Relaxed point defects in Bi2GeO5 (Cmc21)

Each is one defect in a periodic cell, named by the atoms that it adds and removes. Nearby atoms may have rearranged, and its site needn't be the most stable one. Unless it was free, the lattice is the bulk crystal's, which may come from another functional.

One Bi vacancy (Bi23Ge12O60, net moment 1 μB), relaxed in r2SCAN:
95
Lattice="0 0 -10.8018 7.86 8.2804 0 15.7199 0 -10.8018" pbc="T T T"
O 19.589 5.589 -20.43
O 14.257 0.914 -19.455
Ge 15.762 1.689 -19.083
Bi 18.393 4.272 -19.065
Bi 20.908 7.065 -18.966
O 11.812 0.071 -17.749
O 19.636 5.554 -17.745
O 15.607 2.329 -17.416
O 17.182 4.621 -16.714
O 22.083 7.329 -16.699
O 14.152 4.56 -16.578
Ge 15.702 3.796 -16.395
Bi 18.315 6.685 -16.263
Bi 13.048 1.186 -16.233
O 11.751 2.683 -15.014
O 11.768 5.395 -15.025
O 19.597 5.438 -15.033
O 19.646 8.202 -15.019
O 7.71 0.528 -14.819
O 15.807 3.19 -14.711
O 17.201 6.557 -14.09
O 14.163 1.001 -13.969
O 14.197 6.452 -14.028
O 9.43 3.728 -13.92
Ge 15.676 7.32 -13.813
Ge 15.737 1.689 -13.734
Bi 13.034 4.233 -13.665
Bi 10.509 1.556 -13.494
Bi 18.365 4.351 -13.485
Bi 20.921 7.116 -13.536
O 11.858 0.15 -12.314
O 11.775 2.872 -12.326
O 11.919 5.6 -12.335
O 19.574 5.729 -12.33
O 3.721 0.273 -12.196
O 7.601 4.975 -12.089
O 15.667 7.904 -12.114
O 15.861 2.227 -12.043
O 6.458 2.029 -11.438
O 9.392 7.024 -11.378
O 14.29 4.416 -11.286
O 17.23 4.68 -11.309
O 22.09 7.381 -11.323
O 9.44 1.781 -11.248
Ge 7.862 1.09 -11.071
Ge 7.811 6.451 -11.071
Ge 15.864 3.669 -11.019
O 3.982 0.073 -10.925
Bi 13.409 6.374 -10.867
Bi 13.158 1.248 -10.825
Bi 10.59 4.038 -10.819
Bi 5.176 4.061 -10.831
Bi 18.352 6.867 -10.839
O 11.813 2.72 -9.592
O 11.965 5.421 -9.641
O 19.716 8.275 -9.638
O 3.952 2.895 -9.549
O 7.694 0.496 -9.388
O 7.767 5.913 -9.35
O 15.853 3.147 -9.323
O 14.338 6.316 -8.698
O 6.409 3.57 -8.617
O 9.436 3.739 -8.588
O 17.304 6.642 -8.633
Ge 15.734 7.295 -8.376
O 1.542 0.857 -8.288
Ge 7.878 4.433 -8.34
Bi 10.522 1.524 -8.174
Bi 5.2 1.672 -8.212
Bi 13.056 4.258 -8.041
Bi 10.33 7.137 -8.036
O 3.891 0.023 -6.998
O 3.907 2.82 -6.922
O 11.745 2.785 -6.89
O 11.743 5.529 -6.892
O 15.626 7.798 -6.672
O 7.771 4.971 -6.639
O 6.319 1.859 -6.112
O 9.331 1.8 -5.979
O 9.375 7.166 -6.044
Ge 7.8 1.043 -5.73
Ge 7.826 6.46 -5.657
Bi 5.14 4.027 -5.519
Bi 10.489 3.965 -5.467
Bi 2.689 1.222 -5.406
Bi 13.009 6.735 -5.391
O 3.955 2.674 -4.262
O 11.734 8.177 -4.173
O 7.912 5.944 -3.951
O 6.463 3.552 -3.432
O 1.408 0.739 -3.339
Ge 7.871 4.441 -2.955
Bi 5.31 1.729 -2.739
Bi 10.387 7.012 -2.63
O 4.11 3.073 -1.64
